Relaxed structures: Im-3m Ta(110) on R-3m Bi2Se3(0001)

8 cells of Ta(110) on 4 of Bi2Se3(0001), with [3-31] along [10-10]; the film is strained by +1.2% and −4.1% in the plane and +1.7% along its normal. The learned potential PET-MAD placed the film on the substrate, for up to three pairs of terminations. DFT then relaxed up to 6 Å on each side of the interface, with the rest of the substrate held and the rest of the film rigid, and the same atoms of each slab alone.

The interface (Bi24Se36Ta40), relaxed in r2SCAN+rVV10:
100
Lattice="0 7.1838 0 -8.2951 0 0 0 0 51.84" pbc="T T F"
Se -8.287 0.007 6.75
Se -4.139 0.007 6.75
Se -6.213 3.599 6.75
Se -2.066 3.599 6.75
Bi -6.215 1.204 8.289
Bi -2.067 1.204 8.289
Bi -8.289 4.795 8.289
Bi -4.141 4.795 8.289
Se -8.29 2.398 10.225
Se -4.143 2.398 10.225
Se -6.216 5.99 10.225
Se -2.069 5.99 10.225
Bi -4.148 0 12.145
Bi 0 0 12.145
Bi -6.221 3.592 12.145
Bi -2.074 3.592 12.145
Se -6.221 1.197 13.703
Se -2.074 1.197 13.703
Se -4.148 4.789 13.703
Se 0 4.789 13.703
Se -4.148 2.395 16.45
Se 0 2.395 16.45
Se -6.221 5.986 16.45
Se -2.074 5.986 16.45
Bi -4.148 0 18.009
Bi 0 0 18.009
Bi -6.221 3.592 18.009
Bi -2.074 3.592 18.009
Se -6.221 1.197 19.944
Se -2.074 1.197 19.944
Se -4.148 4.789 19.944
Se 0 4.789 19.944
Bi -4.148 2.395 21.88
Bi 0 2.395 21.88
Bi -6.221 5.986 21.88
Bi -2.074 5.986 21.88
Se -4.148 0 23.438
Se 0 0 23.438
Se -6.221 3.592 23.438
Se -2.074 3.592 23.438
Se -6.221 1.197 26.185
Se -2.074 1.197 26.185
Se -4.148 4.789 26.185
Se 0 4.789 26.185
Bi -4.148 2.395 27.744
Bi 0 2.395 27.744
Bi -6.221 5.986 27.744
Bi -2.074 5.986 27.744
Se -0.043 0.026 29.521
Se -2.082 3.518 29.62
Se -4.141 7.128 29.714
Se -6.224 3.635 29.879
Bi -4.011 4.805 31.061
Bi -8.095 5.285 31.427
Bi -6.905 0.609 32.864
Bi -1.584 1.107 33.231
Se -1.842 5.126 33.804
Se -4.842 6.078 33.783
Se -4.17 2.64 33.912
Se -7.227 3.646 33.895
Ta -7.786 1.373 35.641
Ta -4.641 0.538 35.748
Ta -3.621 4.938 35.726
Ta -6.722 5.913 35.655
Ta -2.521 2.241 35.823
Ta -0.55 4.089 35.786
Ta -1.537 6.789 35.817
Ta -5.72 3.16 35.884
Ta -3.103 0.029 38.143
Ta -6.223 0.935 38.088
Ta -1.012 1.803 38.116
Ta -7.262 3.623 38.138
Ta -2.067 4.525 38.123
Ta -5.188 5.421 38.062
Ta -8.265 6.298 38.104
Ta -4.137 2.712 38.153
Ta -4.661 0.465 40.495
Ta -7.772 1.363 40.495
Ta -2.588 2.261 40.495
Ta -5.698 3.159 40.495
Ta -0.514 4.057 40.495
Ta -3.624 4.955 40.495
Ta -6.735 5.853 40.495
Ta -1.551 6.751 40.495
Ta -3.105 0.019 42.887
Ta -6.216 0.917 42.887
Ta -1.032 1.815 42.887
Ta -4.142 2.713 42.887
Ta -7.253 3.611 42.887
Ta -2.068 4.509 42.887
Ta -5.179 5.407 42.887
Ta -8.29 6.305 42.887
Ta -4.663 0.469 45.136
Ta -7.773 1.367 45.136
Ta -2.589 2.265 45.136
Ta -5.699 3.163 45.136
Ta -0.515 4.061 45.136
Ta -3.626 4.958 45.136
Ta -6.736 5.856 45.136
Ta -1.552 6.755 45.136

The strained slab of Im-3m Ta(110) alone (Ta40), relaxed in r2SCAN+rVV10:
40
Lattice="0 7.1838 0 -8.2951 0 0 0 0 22.4" pbc="T T F"
Ta -4.666 0.482 6.553
Ta -7.778 1.381 6.553
Ta -2.594 2.279 6.553
Ta -5.704 3.176 6.553
Ta -0.519 4.074 6.553
Ta -3.631 4.973 6.553
Ta -6.742 5.871 6.553
Ta -1.556 6.768 6.553
Ta -3.111 0.034 8.843
Ta -6.222 0.932 8.843
Ta -1.038 1.83 8.843
Ta -4.148 2.728 8.843
Ta -7.259 3.625 8.843
Ta -2.075 4.524 8.843
Ta -5.186 5.422 8.843
Ta -0.001 6.32 8.843
Ta -4.667 0.483 11.201
Ta -7.778 1.381 11.201
Ta -2.593 2.279 11.201
Ta -5.704 3.177 11.201
Ta -0.519 4.075 11.201
Ta -3.63 4.973 11.201
Ta -6.741 5.871 11.201
Ta -1.556 6.769 11.201
Ta -3.111 0.037 13.593
Ta -6.222 0.935 13.593
Ta -1.037 1.833 13.593
Ta -4.148 2.731 13.593
Ta -7.259 3.629 13.593
Ta -2.074 4.527 13.593
Ta -5.185 5.425 13.593
Ta 0 6.323 13.593
Ta -4.668 0.486 15.843
Ta -7.779 1.384 15.843
Ta -2.595 2.282 15.843
Ta -5.705 3.18 15.843
Ta -0.521 4.078 15.843
Ta -3.631 4.976 15.843
Ta -6.742 5.874 15.843
Ta -1.558 6.772 15.843
